Relaxed surfaces of NiGeSb (Pbca)

Miller indices refer to the conventional cell with roughly a = 6.2 Å, b = 6.3 Å, c = 10.9 Å. A slab's termination, or an adsorbate's site, needn't be the most stable one. Unless it was free, the lattice is the bulk crystal's, which may come from another functional.

A (010) slab with CO added as an adsorbate (1 C, 16 Ge, 16 Ni, 1 O and 16 Sb atoms), relaxed in RPBE with the first 34 atoms held:
50
Lattice="6.3099 0 0 0 11.1256 0 0 0 26.8981" pbc="T T F"
Ge 4.468 0.511 6.416
Ge 1.313 5.052 6.416
Sb 0.645 1.966 7.021
Sb 3.8 3.597 7.021
Sb 2.953 7.742 7.407
Sb 6.108 8.946 7.407
Ni 2.964 1.346 8.128
Ni 6.119 4.217 8.128
Ni 0.789 6.654 8.283
Ni 3.944 10.035 8.283
Ge 4.854 6.12 8.653
Ge 1.699 10.568 8.653
Ge 5.19 0.94 9.071
Ge 2.035 4.622 9.071
Ni 2.953 6.729 9.948
Ni 6.108 9.96 9.948
Sb 2.247 1.981 10.548
Sb 5.402 3.582 10.548
Sb 0.563 7.589 10.688
Sb 3.718 9.099 10.688
Ni 6.163 1.204 11.299
Ni 3.008 4.359 11.299
Ge 4.045 6.361 12.069
Ge 0.89 10.328 12.069
Ge 4.045 0.798 12.329
Ge 0.89 4.765 12.329
Ni 6.163 6.767 13.099
Ni 3.008 9.922 13.099
Sb 0.563 2.026 13.71
Sb 3.718 3.536 13.71
Sb 2.247 7.544 13.85
Sb 5.402 9.145 13.85
Ni 2.953 1.166 14.45
Ni 6.108 4.397 14.45
Ge 5.153 6.456 15.34
Ge 1.986 10.273 15.256
Ge 5.159 0.81 15.617
Ge 1.709 4.937 15.678
Ni 3.91 4.412 16.174
Ni 6.144 9.864 16.238
Ni 2.938 6.849 16.263
Sb 2.73 2.071 16.852
Sb 6.067 3.521 17.117
Sb 3.888 9.06 17.184
Sb 0.608 7.429 17.386
Ni 0.163 1.053 17.713
Ge 1.436 10.173 18.01
Ge 4.346 6.042 18.087
C 5.949 1.134 19.417
O 5.576 1.193 20.513

A (010) slab with CO added as an adsorbate (1 C, 16 Ge, 16 Ni, 1 O and 16 Sb atoms), relaxed in RPBE with the first 34 atoms held:
50
Lattice="6.3099 0 0 0 11.1256 0 0 0 26.8981" pbc="T T F"
Ge 4.468 0.511 6.416
Ge 1.313 5.052 6.416
Sb 0.645 1.966 7.021
Sb 3.8 3.597 7.021
Sb 2.953 7.742 7.407
Sb 6.108 8.946 7.407
Ni 2.964 1.346 8.128
Ni 6.119 4.217 8.128
Ni 0.789 6.654 8.283
Ni 3.944 10.035 8.283
Ge 4.854 6.12 8.653
Ge 1.699 10.568 8.653
Ge 5.19 0.94 9.071
Ge 2.035 4.622 9.071
Ni 2.953 6.729 9.948
Ni 6.108 9.96 9.948
Sb 2.247 1.981 10.548
Sb 5.402 3.582 10.548
Sb 0.563 7.589 10.688
Sb 3.718 9.099 10.688
Ni 6.163 1.204 11.299
Ni 3.008 4.359 11.299
Ge 4.045 6.361 12.069
Ge 0.89 10.328 12.069
Ge 4.045 0.798 12.329
Ge 0.89 4.765 12.329
Ni 6.163 6.767 13.099
Ni 3.008 9.922 13.099
Sb 0.563 2.026 13.71
Sb 3.718 3.536 13.71
Sb 2.247 7.544 13.85
Sb 5.402 9.145 13.85
Ni 2.953 1.166 14.45
Ni 6.108 4.397 14.45
Ge 5.183 6.499 15.322
Ge 2.027 10.19 15.321
Ge 4.852 0.563 15.751
Ge 1.698 5 15.751
Ni 0.787 1.09 16.118
Ni 3.943 4.473 16.118
Ni 2.961 6.907 16.269
Ni 6.115 9.781 16.269
Sb 2.949 2.185 16.988
Sb 6.104 3.378 16.988
Sb 0.645 7.534 17.377
Sb 3.801 9.152 17.376
Ge 4.475 6.081 17.98
Ge 1.324 10.603 17.977
O 5.994 1.166 22.026
C 0.416 0.297 22.126

A (010) slab (16 Ge, 16 Ni and 16 Sb atoms), relaxed in RPBE with the first 34 atoms held:
48
Lattice="6.3099 0 0 0 11.1256 0 0 0 26.8981" pbc="T T F"
Ge 4.468 0.511 6.416
Ge 1.313 5.052 6.416
Sb 0.645 1.966 7.021
Sb 3.8 3.597 7.021
Sb 2.953 7.742 7.407
Sb 6.108 8.946 7.407
Ni 2.964 1.346 8.128
Ni 6.119 4.217 8.128
Ni 0.789 6.654 8.283
Ni 3.944 10.035 8.283
Ge 4.854 6.12 8.653
Ge 1.699 10.568 8.653
Ge 5.19 0.94 9.071
Ge 2.035 4.622 9.071
Ni 2.953 6.729 9.948
Ni 6.108 9.96 9.948
Sb 2.247 1.981 10.548
Sb 5.402 3.582 10.548
Sb 0.563 7.589 10.688
Sb 3.718 9.099 10.688
Ni 6.163 1.204 11.299
Ni 3.008 4.359 11.299
Ge 4.045 6.361 12.069
Ge 0.89 10.328 12.069
Ge 4.045 0.798 12.329
Ge 0.89 4.765 12.329
Ni 6.163 6.767 13.099
Ni 3.008 9.922 13.099
Sb 0.563 2.026 13.71
Sb 3.718 3.536 13.71
Sb 2.247 7.544 13.85
Sb 5.402 9.145 13.85
Ni 2.953 1.166 14.45
Ni 6.108 4.397 14.45
Ge 5.18 6.498 15.32
Ge 2.028 10.19 15.322
Ge 4.851 0.562 15.753
Ge 1.697 4.999 15.752
Ni 0.786 1.09 16.119
Ni 3.941 4.472 16.118
Ni 2.959 6.907 16.269
Ni 6.116 9.781 16.27
Sb 2.949 2.183 16.989
Sb 6.103 3.378 16.987
Sb 0.644 7.535 17.377
Sb 3.8 9.153 17.377
Ge 4.476 6.082 17.978
Ge 1.319 10.607 17.982

A (010) slab with CO2H added as an adsorbate (1 C, 16 Ge, 1 H, 16 Ni, 2 O and 16 Sb atoms), relaxed in RPBE with the first 34 atoms held:
52
Lattice="6.3099 0 0 0 11.1256 0 0 0 26.8981" pbc="T T F"
Ge 4.468 0.511 6.416
Ge 1.313 5.052 6.416
Sb 0.645 1.966 7.021
Sb 3.8 3.597 7.021
Sb 2.953 7.742 7.407
Sb 6.108 8.946 7.407
Ni 2.964 1.346 8.128
Ni 6.119 4.217 8.128
Ni 0.789 6.654 8.283
Ni 3.944 10.035 8.283
Ge 4.854 6.12 8.653
Ge 1.699 10.568 8.653
Ge 5.19 0.94 9.071
Ge 2.035 4.622 9.071
Ni 2.953 6.729 9.948
Ni 6.108 9.96 9.948
Sb 2.247 1.981 10.548
Sb 5.402 3.582 10.548
Sb 0.563 7.589 10.688
Sb 3.718 9.099 10.688
Ni 6.163 1.204 11.299
Ni 3.008 4.359 11.299
Ge 4.045 6.361 12.069
Ge 0.89 10.328 12.069
Ge 4.045 0.798 12.329
Ge 0.89 4.765 12.329
Ni 6.163 6.767 13.099
Ni 3.008 9.922 13.099
Sb 0.563 2.026 13.71
Sb 3.718 3.536 13.71
Sb 2.247 7.544 13.85
Sb 5.402 9.145 13.85
Ni 2.953 1.166 14.45
Ni 6.108 4.397 14.45
Ge 5.167 6.506 15.325
Ge 2.035 10.165 15.273
Ge 4.858 0.588 15.74
Ge 1.685 5.007 15.758
Ni 0.804 1.074 16.148
Ni 3.932 4.486 16.118
Ni 2.929 6.919 16.299
Ni 6.111 9.795 16.292
Sb 2.965 2.176 17.003
Sb 6.1 3.39 16.995
Sb 3.721 9.212 17.339
Sb 0.614 7.536 17.398
Ge 4.452 6.072 17.992
Ge 1.289 10.623 17.965
C 0.832 10.988 19.989
O 5.991 0.023 20.325
H 2.702 10.881 20.43
O 1.853 11.038 20.887
